Relaxed structures from a DFT study of an S vacancy near the interface of amorphous Al2O3 on monolayer MoS2

They can include metastable forms and reference structures, such as a clean host or a free molecule. Learned potentials proposed many of the starting structures, and made any amorphous part.

A reaction's end (Al60H9Mo16O94S31, charge +1), relaxed in r2SCAN+rVV10:
210
Lattice="12.6898 0 0 0 10.9897 0 0 0 19.6064" pbc="T T T"
S 3.727 7.007 1.441
S 3.719 1.535 1.536
S 2.111 4.285 1.534
S 5.318 4.283 1.51
S 11.654 4.262 1.549
S 0.552 6.992 1.486
S 6.884 6.988 1.51
S 10.05 7.013 1.542
S 2.167 9.768 1.501
S 5.284 9.769 1.508
S 8.47 9.764 1.541
S 11.621 9.764 1.548
S 0.524 1.541 1.621
S 6.885 1.529 1.55
S 10.058 1.521 1.559
S 8.475 4.262 1.555
Mo 2.166 6.127 3.03
Mo 5.271 6.115 3.041
Mo 0.565 8.829 3.044
Mo 3.728 8.797 3.031
Mo 2.146 0.603 3.097
Mo 5.293 0.604 3.097
Mo 8.463 0.603 3.109
Mo 11.641 0.596 3.121
Mo 0.553 3.385 3.142
Mo 3.719 3.393 3.082
Mo 6.878 3.363 3.113
Mo 10.066 3.358 3.116
Mo 8.463 6.095 3.105
Mo 11.659 6.106 3.084
Mo 6.861 8.83 3.07
Mo 10.054 8.842 3.108
H 3.725 7.02 4.019
S 3.718 1.543 4.642
S 5.271 4.327 4.641
S 2.174 4.357 4.643
S 0.606 7.024 4.611
S 6.823 7.016 4.63
S 2.161 9.688 4.582
S 5.267 9.713 4.623
S 11.675 9.733 4.648
S 0.556 1.518 4.674
S 6.871 1.519 4.668
S 10.057 1.516 4.67
S 8.471 4.269 4.677
S 11.648 4.306 4.658
S 10.065 7.015 4.653
S 8.447 9.746 4.655
H 1.801 10.598 6.595
H 8.299 7.009 6.767
H 9.143 2.381 7.231
H 3.229 2.369 7.28
O 2.249 2.667 7.297
O 11.317 3.588 7.332
O 2.257 10.919 7.383
O 10.517 9.199 7.618
O 4.699 2.074 7.745
O 11.62 6.645 7.671
O 8.487 6.933 7.712
O 12.336 0.683 7.805
O 0.726 8.946 7.825
O 9.472 1.774 7.903
O 6.611 4.599 7.988
O 1.04 5.386 8.028
O 3.815 4.819 8.092
Al 11.968 4.961 8.113
Al 1.347 1.34 8.168
Al 11.32 2.119 8.237
Al 10.197 7.612 8.18
Al 11.965 9.921 8.199
Al 0.753 7.195 8.279
O 2.705 7.612 8.274
Al 5.216 3.644 8.392
Al 2.147 4.075 8.449
Al 2.513 9.417 8.448
O 4.516 9.93 8.42
Al 7.089 6.113 8.609
O 5.582 7.171 8.573
Al 5.13 0.653 8.686
Al 3.92 6.447 8.755
O 6.796 1.126 9.112
O 0.479 2.792 9.104
Al 8.508 1.467 9.383
Al 5.502 8.766 9.366
O 2.347 1.14 9.62
O 11.538 4.912 9.849
O 10.07 7.296 9.888
O 10.914 1.995 9.997
O 0.222 7.368 9.983
O 11.989 9.945 9.982
O 9.347 0.114 10.145
O 2.562 3.786 10.143
O 5.208 3.423 10.182
O 6.871 9.396 10.225
O 2.147 9.689 10.211
O 7.568 6.237 10.31
O 4.83 0.584 10.494
O 3.653 6.2 10.51
Al 1.54 2.392 10.613
O 7.985 2.633 10.633
Al 11.684 3.404 10.74
Al 11.224 0.337 10.812
Al 11.501 6.499 10.754
Al 3.095 0.191 10.94
Al 6.167 1.966 10.859
O 4.636 8.599 10.891
Al 0.562 8.908 10.889
Al 3.938 4.484 11.093
Al 8.211 10.17 11.065
Al 8.893 7.216 11.311
O 0.205 0.912 11.372
Al 3.397 7.596 11.632
Al 5.604 9.995 11.746
O 0.433 3.275 11.814
Al 6.794 5.67 11.784
O 9.134 8.904 11.84
O 7.027 0.233 11.983
O 2.583 1.715 12.124
Al 8.783 3.185 12.074
O 10.486 3.638 12.057
O 10.208 6.324 12.104
O 1.738 7.989 12.13
O 12.534 5.754 12.238
O 5.275 5.01 12.271
O 12.023 8.464 12.289
O 3.878 10.39 12.415
O 10.63 10.89 12.49
O 5.838 2.333 12.623
O 2.829 4.43 12.626
O 7.664 4.381 12.697
O 7.695 6.862 12.737
Al 0.742 1.571 12.906
Al 10.526 9.166 13.014
Al 0.963 4.475 13.076
Al 10.902 5.043 13.112
Al 0.439 7.223 13.121
O 8.79 1.858 13.204
O 6.176 9.079 13.193
O 3.981 7.171 13.317
Al 7.049 1.301 13.619
Al 3.178 2.755 13.597
Al 10.291 1.104 13.702
Al 6.05 3.875 13.684
O 1.394 0.079 13.811
Al 3.13 10.869 13.873
Al 3.345 5.641 14.014
O 11.978 1.598 14.072
O 1.444 2.905 14.119
Al 8.057 5.81 14.116
O 1.521 5.927 14.136
Al 4.882 8.436 14.168
O 12.144 4.405 14.299
O 9.6 4.908 14.328
O 4.301 3.939 14.472
O 9.44 8.705 14.465
O 3.722 1.348 14.65
O 12.064 7.204 14.651
O 6.843 2.677 14.823
O 6.508 5.316 14.818
Al 7.459 9.194 14.755
O 6.924 10.96 14.803
O 3.621 9.532 14.935
O 11.693 9.8 14.899
Al 0.221 0.026 15.102
O 9.759 0.485 15.215
Al 12.563 2.89 15.373
O 5.999 8.288 15.504
Al 0.033 5.701 15.654
O 8.414 6.652 15.735
O 3.603 5.912 15.824
Al 10.09 7.186 15.766
Al 9.886 4.412 16.04
Al 12.509 8.432 15.974
Al 10.006 9.851 16.015
O 10.775 2.881 16.215
Al 4.413 4.386 16.233
O 0.471 1.355 16.263
O 1.1 9.705 16.261
Al 4.065 1.497 16.4
O 10.986 5.737 16.407
O 8.225 9.68 16.432
O 0.653 4.172 16.467
Al 2.849 9.578 16.514
Al 7.05 0.08 16.643
Al 7.003 2.817 16.589
Al 7.066 5.579 16.608
O 0.942 7.068 16.607
Al 9.829 1.46 16.674
O 3.339 3.075 16.817
O 8.314 4.2 16.788
O 10.873 8.409 16.769
O 5.717 1.376 16.889
O 8.143 1.502 17.143
O 5.886 4.15 17.064
Al 2.607 6.668 17.121
O 3.002 0.256 17.197
Al 5.546 8.138 17.195
O 3.611 8.196 17.337
O 10.563 0.067 17.477
Al 1.945 3.875 17.606
Al 1.341 0.819 17.672
O 6.294 6.714 17.706
O 5.927 9.853 17.692
H 11.29 10.941 18.107
O 2.556 5.35 18.235
H 5.34 10.333 18.286
O 1.503 2.404 18.552
H 0.439 9.903 18.731
O 0.423 10.86 18.794
H 0.989 2.415 19.375

A reaction's end (Al60H9Mo16O94S31, charge +1), relaxed in r2SCAN+rVV10:
210
Lattice="12.6898 0 0 0 10.9897 0 0 0 19.6064" pbc="T T T"
S 3.615 7.027 1.413
S 3.604 1.55 1.513
S 6.771 1.549 1.516
S 9.946 1.546 1.531
S 2.002 4.31 1.507
S 5.199 4.304 1.48
S 8.358 4.287 1.524
S 11.542 4.287 1.521
S 0.442 7.018 1.459
S 6.767 7.011 1.481
S 9.934 7.037 1.513
S 2.054 9.783 1.48
S 5.17 9.78 1.476
S 8.357 9.786 1.51
S 11.507 9.791 1.523
S 0.417 1.566 1.592
Mo 5.142 6.144 3
Mo 2.073 6.16 2.99
Mo 3.612 8.794 2.99
Mo 0.449 8.853 3.02
Mo 6.752 8.851 3.042
Mo 2.031 0.619 3.072
Mo 5.183 0.618 3.061
Mo 8.348 0.625 3.076
Mo 11.53 0.625 3.094
Mo 0.441 3.409 3.11
Mo 3.606 3.409 3.055
Mo 6.764 3.384 3.077
Mo 9.949 3.385 3.083
Mo 8.346 6.117 3.073
Mo 11.545 6.13 3.053
Mo 9.937 8.866 3.078
S 0.448 1.544 4.649
S 6.755 1.539 4.633
S 9.938 1.545 4.635
S 3.613 1.551 4.607
S 8.351 4.292 4.643
S 11.535 4.332 4.622
S 2.075 4.394 4.61
S 5.148 4.363 4.606
S 0.513 7.045 4.579
S 6.689 7.038 4.6
S 9.948 7.038 4.624
S 2.055 9.687 4.564
S 5.147 9.711 4.589
S 8.332 9.77 4.623
S 11.556 9.763 4.615
H 2.924 0.053 6.727
H 8.336 6.885 6.745
H 0.798 9.108 6.737
H 9.203 2.128 7.136
H 3.271 2.339 7.266
O 2.286 2.598 7.285
O 11.322 3.595 7.336
O 2.298 10.785 7.417
O 0.518 8.905 7.643
O 11.612 6.654 7.683
O 8.488 6.876 7.702
O 10.394 9.21 7.668
O 12.353 0.665 7.814
O 4.737 2.031 7.758
O 9.556 1.716 7.931
O 6.61 4.57 8.004
O 1.044 5.379 8.021
O 3.8 4.807 8.075
Al 11.956 4.968 8.101
Al 1.376 1.285 8.159
Al 11.381 2.143 8.247
Al 10.16 7.592 8.179
O 2.681 7.674 8.243
Al 11.808 9.98 8.216
Al 0.737 7.155 8.258
Al 5.209 3.631 8.382
Al 2.131 4.032 8.422
O 4.654 9.907 8.434
Al 2.849 9.452 8.544
Al 7.098 6.077 8.608
O 5.585 7.15 8.569
Al 5.244 0.657 8.711
Al 3.903 6.446 8.718
O 0.518 2.776 9.048
O 6.879 1.128 9.141
Al 8.585 1.488 9.413
Al 5.629 8.713 9.404
O 2.365 1.141 9.626
O 11.565 4.943 9.85
O 10.077 7.314 9.896
O 0.241 7.431 9.936
O 10.956 2.027 10.014
O 12.03 9.968 9.967
O 2.561 3.79 10.123
O 9.408 0.133 10.19
O 5.208 3.41 10.175
O 2.207 9.702 10.188
O 7.574 6.263 10.31
O 6.96 9.384 10.259
O 4.878 0.582 10.494
O 3.648 6.216 10.476
Al 1.536 2.397 10.597
O 8.026 2.659 10.646
Al 11.262 0.357 10.836
Al 11.667 3.456 10.771
Al 11.522 6.541 10.757
Al 6.214 1.995 10.87
O 4.682 8.607 10.88
Al 0.608 8.933 10.889
Al 3.135 0.253 10.968
Al 3.941 4.489 11.074
Al 8.277 10.188 11.117
Al 8.915 7.252 11.335
O 0.253 0.913 11.365
Al 3.439 7.598 11.626
O 0.438 3.286 11.799
Al 6.807 5.692 11.786
Al 5.637 10.015 11.763
O 9.197 8.926 11.893
O 7.062 0.246 11.999
O 2.612 1.739 12.115
Al 8.794 3.214 12.102
O 10.488 3.681 12.078
O 10.238 6.357 12.112
O 1.778 8.006 12.101
O 5.282 5.027 12.246
O 12.567 5.779 12.214
O 12.07 8.482 12.272
O 3.903 10.409 12.412
O 10.674 10.913 12.506
O 5.864 2.348 12.625
O 2.848 4.437 12.607
O 7.666 4.404 12.705
O 7.711 6.883 12.738
Al 0.762 1.591 12.907
Al 0.984 4.493 13.063
Al 10.916 5.087 13.131
Al 0.486 7.234 13.112
Al 10.605 9.195 13.088
O 8.809 1.877 13.216
O 6.191 9.091 13.203
O 4.013 7.183 13.305
Al 7.068 1.318 13.638
Al 3.196 2.771 13.598
Al 10.309 1.124 13.713
Al 6.058 3.893 13.693
O 1.415 0.098 13.793
Al 3.15 10.88 13.877
Al 3.374 5.651 14.003
O 11.992 1.629 14.055
O 1.459 2.924 14.105
Al 8.06 5.836 14.128
O 1.556 5.944 14.107
Al 4.901 8.443 14.181
O 12.163 4.431 14.29
O 9.603 4.935 14.33
O 4.308 3.958 14.473
O 9.451 8.702 14.5
O 3.738 1.36 14.646
O 12.105 7.213 14.627
O 6.855 2.696 14.826
O 6.508 5.339 14.81
Al 7.473 9.208 14.78
O 11.7 9.797 14.829
O 6.937 10.973 14.815
O 3.636 9.54 14.929
Al 0.24 0.015 15.085
O 9.775 0.494 15.217
Al 12.568 2.901 15.369
O 6.011 8.31 15.519
Al 0.033 5.713 15.657
O 3.621 5.942 15.803
O 8.399 6.665 15.754
Al 10.061 7.217 15.796
Al 9.882 4.431 16.044
Al 12.526 8.427 15.958
Al 10.007 9.873 16.042
O 0.471 1.355 16.241
O 10.775 2.899 16.201
O 1.111 9.695 16.195
Al 4.387 4.404 16.255
Al 4.064 1.502 16.407
O 10.982 5.765 16.394
O 0.651 4.181 16.463
Al 2.852 9.587 16.507
O 8.232 9.697 16.451
Al 7.002 2.827 16.596
Al 7.051 5.585 16.613
O 0.949 7.065 16.605
Al 7.048 0.094 16.663
Al 9.838 1.473 16.681
O 3.323 3.073 16.803
O 8.309 4.213 16.786
O 10.899 8.434 16.76
O 5.719 1.39 16.888
O 8.149 1.515 17.141
O 5.877 4.157 17.052
Al 2.621 6.679 17.11
O 2.983 0.263 17.184
Al 5.542 8.15 17.211
O 3.61 8.209 17.328
O 10.575 0.075 17.471
Al 1.938 3.876 17.613
Al 1.328 0.836 17.669
O 6.274 6.715 17.703
O 5.923 9.863 17.698
H 11.326 10.929 18.078
O 2.606 5.341 18.191
H 5.418 10.301 18.392
O 1.48 2.411 18.544
O 0.341 10.866 18.706
H 0.502 9.946 18.917
H 1.002 2.405 19.393

A reaction's end (Al60H9Mo16O94S31, charge +1), relaxed in HSE06+D3(BJ):
210
Lattice="12.6898 0 0 0 10.9897 0 0 0 19.6064" pbc="T T T"
S 5.256 4.373 1.545
S 0.498 7.072 1.526
S 3.665 7.091 1.494
S 6.819 7.07 1.546
S 2.113 9.85 1.542
S 5.218 9.85 1.545
S 0.469 1.63 1.637
S 3.66 1.622 1.568
S 6.823 1.613 1.577
S 9.998 1.605 1.583
S 8.414 4.347 1.582
S 11.595 4.347 1.58
S 2.049 4.374 1.569
S 9.991 7.096 1.571
S 8.408 9.845 1.569
S 11.566 9.846 1.574
Mo 2.085 0.691 3.105
Mo 5.233 0.689 3.108
Mo 8.403 0.687 3.113
Mo 11.583 0.682 3.123
Mo 6.818 3.446 3.121
Mo 10.005 3.441 3.122
Mo 3.658 3.477 3.095
Mo 2.104 6.208 3.058
Mo 5.212 6.197 3.066
Mo 8.404 6.178 3.114
Mo 11.599 6.188 3.097
Mo 0.505 8.914 3.06
Mo 3.667 8.883 3.059
Mo 6.801 8.914 3.083
Mo 9.995 8.926 3.114
Mo 0.491 3.467 3.15
H 3.663 7.105 4.047
S 3.658 1.628 4.632
S 2.109 4.428 4.641
S 5.214 4.403 4.635
S 0.537 7.109 4.609
S 6.772 7.101 4.625
S 10.006 7.099 4.641
S 2.092 9.786 4.579
S 5.213 9.804 4.62
S 8.39 9.833 4.641
S 11.612 9.822 4.634
S 0.493 1.602 4.66
S 6.814 1.603 4.654
S 9.997 1.599 4.651
S 8.413 4.351 4.663
S 11.584 4.386 4.651
H 1.841 10.588 6.614
H 8.321 6.986 6.781
H 9.13 2.331 7.231
H 3.227 2.347 7.316
O 2.255 2.643 7.334
O 11.356 3.55 7.339
O 2.258 10.898 7.424
O 10.549 9.157 7.64
O 11.642 6.603 7.683
O 8.503 6.907 7.723
O 12.347 0.659 7.828
O 4.714 2.058 7.767
O 0.741 8.913 7.847
O 9.473 1.745 7.907
O 6.611 4.589 7.999
O 3.827 4.801 8.114
Al 11.995 4.921 8.127
O 1.061 5.359 8.051
Al 1.349 1.321 8.204
Al 11.312 2.084 8.234
Al 10.225 7.572 8.192
Al 11.987 9.891 8.22
Al 0.763 7.163 8.299
O 2.717 7.59 8.298
Al 5.227 3.625 8.411
O 4.529 9.918 8.428
Al 2.167 4.053 8.477
Al 2.511 9.391 8.473
Al 7.097 6.096 8.619
O 5.59 7.156 8.587
Al 5.142 0.638 8.704
Al 3.932 6.427 8.776
O 6.81 1.109 9.129
O 0.494 2.775 9.148
Al 8.524 1.439 9.399
Al 5.5 8.751 9.374
O 2.356 1.117 9.646
O 11.559 4.871 9.855
O 10.088 7.247 9.892
O 10.916 1.961 9.988
O 0.227 7.338 9.995
O 12.013 9.926 9.999
O 9.356 0.082 10.149
O 5.23 3.403 10.194
O 2.591 3.76 10.161
O 6.864 9.383 10.232
O 2.151 9.669 10.229
O 7.58 6.216 10.315
O 4.843 0.561 10.505
O 3.67 6.177 10.526
Al 1.569 2.374 10.639
O 8.009 2.61 10.635
Al 11.731 3.352 10.726
Al 11.241 0.316 10.816
Al 11.515 6.452 10.755
Al 3.11 0.163 10.948
Al 6.194 1.946 10.86
O 4.633 8.584 10.892
Al 0.572 8.872 10.899
Al 3.964 4.462 11.103
Al 8.217 10.141 11.062
Al 8.914 7.176 11.312
O 0.202 0.918 11.381
Al 3.404 7.576 11.636
Al 5.617 9.984 11.734
O 0.463 3.26 11.825
Al 6.817 5.642 11.787
O 9.144 8.87 11.822
O 7.046 0.213 11.977
O 10.519 3.598 12.041
O 2.598 1.689 12.14
Al 8.815 3.158 12.069
O 10.23 6.289 12.104
O 1.745 7.957 12.127
O 12.55 5.724 12.237
O 5.298 4.99 12.274
O 12.038 8.439 12.294
O 3.893 10.369 12.417
O 10.645 10.857 12.485
O 5.871 2.311 12.615
O 2.85 4.404 12.633
O 7.69 4.353 12.683
O 7.722 6.829 12.732
Al 0.756 1.558 12.913
Al 10.532 9.134 12.989
Al 0.982 4.454 13.082
Al 10.929 5 13.095
Al 0.447 7.192 13.113
O 8.821 1.831 13.193
O 6.194 9.062 13.173
O 3.992 7.158 13.315
Al 7.078 1.283 13.601
Al 3.187 2.739 13.602
Al 10.316 1.074 13.692
Al 6.074 3.846 13.672
O 1.407 0.063 13.808
Al 3.14 10.865 13.864
Al 3.365 5.62 14.002
O 11.995 1.575 14.071
O 1.458 2.886 14.122
Al 8.091 5.766 14.098
O 1.538 5.907 14.123
Al 4.893 8.436 14.143
O 12.165 4.381 14.293
O 9.626 4.859 14.304
O 9.465 8.684 14.442
O 4.326 3.912 14.46
O 3.734 1.334 14.645
O 12.078 7.183 14.642
Al 7.471 9.18 14.729
O 6.869 2.651 14.805
O 6.54 5.283 14.799
O 6.944 10.941 14.777
O 3.637 9.526 14.918
O 11.716 9.784 14.908
Al 0.24 0.008 15.1
O 9.779 0.461 15.199
Al 12.577 2.869 15.368
O 6.014 8.275 15.471
Al 0.048 5.68 15.639
O 8.454 6.611 15.703
Al 10.121 7.161 15.732
O 3.62 5.878 15.805
Al 9.905 4.389 16.018
Al 12.525 8.414 15.961
Al 10.026 9.825 15.989
O 10.79 2.857 16.205
Al 4.439 4.361 16.212
O 0.488 1.337 16.256
O 1.12 9.683 16.254
Al 4.084 1.477 16.388
O 11.005 5.712 16.384
O 8.241 9.659 16.397
O 0.669 4.152 16.455
Al 2.867 9.56 16.494
Al 7.069 0.06 16.61
Al 7.025 2.793 16.564
Al 7.093 5.55 16.578
O 0.96 7.047 16.585
Al 9.844 1.435 16.653
O 10.886 8.381 16.749
O 3.365 3.056 16.805
O 8.336 4.173 16.767
O 5.735 1.348 16.866
O 5.911 4.123 17.041
O 8.158 1.478 17.118
Al 2.623 6.644 17.092
O 3.017 0.237 17.182
Al 5.568 8.113 17.157
O 3.629 8.172 17.302
O 10.566 0.045 17.467
Al 1.968 3.859 17.583
Al 1.363 0.807 17.661
O 6.319 6.692 17.66
O 5.954 9.82 17.668
H 11.31 10.936 18.074
O 2.57 5.334 18.209
H 5.378 10.292 18.273
O 1.534 2.392 18.54
H 0.46 9.917 18.741
O 0.435 10.87 18.787
H 1.009 2.407 19.35

A reaction's end (Al60H9Mo16O94S31, charge +1), relaxed in HSE06+D3(BJ):
210
Lattice="12.6898 0 0 0 10.9897 0 0 0 19.6064" pbc="T T T"
S 2.011 4.346 1.546
S 5.209 4.341 1.52
S 0.456 7.047 1.506
S 6.774 7.04 1.52
S 3.624 7.058 1.47
S 2.064 9.815 1.522
S 5.177 9.813 1.514
S 8.368 9.817 1.545
S 0.431 1.602 1.619
S 3.614 1.585 1.55
S 6.78 1.583 1.552
S 9.957 1.579 1.565
S 8.369 4.319 1.561
S 11.553 4.321 1.561
S 9.947 7.068 1.552
S 11.521 9.822 1.56
Mo 2.08 6.189 3.021
Mo 5.155 6.175 3.027
Mo 3.622 8.832 3.016
Mo 0.459 8.885 3.043
Mo 2.041 0.655 3.089
Mo 5.192 0.652 3.077
Mo 8.358 0.657 3.09
Mo 11.542 0.659 3.108
Mo 0.45 3.44 3.126
Mo 3.615 3.442 3.073
Mo 6.775 3.416 3.094
Mo 9.96 3.416 3.1
Mo 8.358 6.148 3.09
Mo 11.555 6.16 3.076
Mo 6.762 8.884 3.057
Mo 9.949 8.898 3.094
S 0.457 1.576 4.642
S 3.623 1.586 4.604
S 6.767 1.571 4.628
S 9.948 1.575 4.629
S 8.363 4.323 4.639
S 2.082 4.416 4.612
S 5.16 4.389 4.605
S 11.544 4.36 4.623
S 0.518 7.077 4.583
S 6.707 7.073 4.599
S 9.958 7.07 4.621
S 2.064 9.727 4.566
S 5.162 9.749 4.588
S 8.343 9.804 4.616
S 11.565 9.798 4.61
H 0.787 9.075 6.748
H 2.848 10.986 6.708
H 8.339 6.882 6.76
H 9.196 2.107 7.144
H 3.265 2.331 7.298
O 2.287 2.589 7.312
O 11.337 3.579 7.346
O 2.28 10.773 7.453
O 0.508 8.879 7.649
O 11.616 6.629 7.696
O 8.489 6.87 7.713
O 10.408 9.189 7.688
O 12.351 0.658 7.833
O 4.741 2.035 7.776
O 9.55 1.71 7.941
O 6.597 4.58 8.018
O 1.049 5.368 8.039
O 3.797 4.807 8.096
Al 11.966 4.947 8.115
Al 1.37 1.282 8.184
Al 10.169 7.573 8.191
Al 11.815 9.967 8.23
Al 11.374 2.131 8.254
Al 0.731 7.139 8.275
O 2.678 7.672 8.268
Al 5.207 3.632 8.399
Al 2.135 4.023 8.444
O 4.647 9.911 8.444
Al 7.092 6.081 8.62
O 5.578 7.153 8.582
Al 2.847 9.448 8.571
Al 5.237 0.661 8.726
Al 3.899 6.444 8.737
O 0.52 2.772 9.07
O 6.874 1.127 9.155
Al 8.584 1.477 9.424
Al 5.614 8.715 9.413
O 2.363 1.134 9.642
O 11.569 4.923 9.856
O 10.078 7.287 9.902
O 0.23 7.418 9.945
O 10.953 2.013 10.015
O 12.04 9.964 9.978
O 2.568 3.778 10.138
O 9.404 0.121 10.193
O 5.212 3.405 10.186
O 2.198 9.7 10.205
O 7.568 6.263 10.317
O 6.938 9.39 10.268
O 4.876 0.577 10.504
O 3.649 6.208 10.49
Al 1.54 2.39 10.612
O 8.033 2.653 10.646
Al 11.268 0.351 10.839
Al 11.682 3.434 10.769
Al 11.518 6.517 10.759
Al 6.224 1.991 10.87
O 4.663 8.608 10.88
Al 0.603 8.915 10.896
Al 3.133 0.246 10.977
Al 3.947 4.481 11.08
Al 8.27 10.178 11.115
Al 8.92 7.236 11.34
O 0.247 0.927 11.368
Al 3.43 7.593 11.628
O 0.446 3.284 11.804
Al 6.811 5.685 11.79
Al 5.635 10.022 11.751
O 9.193 8.914 11.881
O 7.065 0.243 11.993
O 2.611 1.73 12.124
Al 8.802 3.205 12.099
O 10.495 3.667 12.068
O 10.242 6.345 12.114
O 1.769 7.989 12.096
O 5.287 5.022 12.247
O 12.563 5.763 12.21
O 12.07 8.473 12.274
O 3.903 10.407 12.413
O 10.676 10.9 12.498
O 5.88 2.343 12.615
O 2.85 4.426 12.61
O 7.673 4.395 12.692
O 7.719 6.869 12.737
Al 0.761 1.591 12.909
Al 0.984 4.485 13.066
Al 10.923 5.069 13.119
Al 0.478 7.217 13.102
Al 10.604 9.185 13.076
O 8.82 1.867 13.205
O 6.191 9.09 13.182
O 4.007 7.184 13.302
Al 7.078 1.315 13.62
Al 3.187 2.77 13.599
Al 10.315 1.112 13.701
Al 6.063 3.881 13.679
O 1.411 0.098 13.786
Al 3.145 10.89 13.867
O 11.991 1.622 14.049
Al 3.375 5.644 13.988
O 1.455 2.919 14.102
Al 8.07 5.811 14.113
O 1.555 5.939 14.089
Al 4.895 8.458 14.155
O 12.165 4.421 14.282
O 9.609 4.91 14.311
O 4.315 3.947 14.457
O 9.452 8.694 14.48
O 3.732 1.363 14.639
O 12.097 7.201 14.614
O 6.861 2.685 14.808
O 6.517 5.322 14.793
Al 7.468 9.209 14.754
O 11.7 9.79 14.818
O 6.938 10.97 14.789
O 3.637 9.551 14.911
Al 0.241 0.005 15.076
O 9.777 0.482 15.198
Al 12.562 2.892 15.36
O 6.008 8.312 15.486
Al 0.027 5.703 15.643
O 8.415 6.642 15.727
O 3.615 5.919 15.784
Al 10.071 7.204 15.76
Al 12.522 8.418 15.939
Al 9.881 4.421 16.024
Al 10.004 9.859 16.015
O 0.466 1.345 16.229
O 10.769 2.886 16.188
Al 4.397 4.392 16.229
O 1.111 9.68 16.165
Al 4.063 1.497 16.394
O 0.648 4.171 16.448
O 10.98 5.753 16.374
O 8.227 9.691 16.417
Al 2.846 9.583 16.483
Al 7.047 0.087 16.63
Al 7.005 2.817 16.571
Al 7.056 5.571 16.586
O 0.945 7.054 16.578
Al 9.835 1.458 16.659
O 10.893 8.42 16.732
O 3.331 3.071 16.79
O 8.311 4.2 16.765
O 5.718 1.378 16.864
O 5.883 4.144 17.03
O 8.146 1.504 17.115
Al 2.614 6.669 17.08
O 2.975 0.259 17.165
Al 5.541 8.139 17.172
O 3.605 8.199 17.29
O 10.564 0.06 17.451
Al 1.942 3.877 17.588
Al 1.329 0.842 17.655
O 6.274 6.707 17.658
O 5.928 9.844 17.673
H 11.323 10.915 18.043
O 2.591 5.343 18.171
H 5.454 10.263 18.395
O 1.494 2.416 18.53
O 0.328 10.879 18.675
H 0.559 10.033 19.048
H 1.017 2.412 19.373
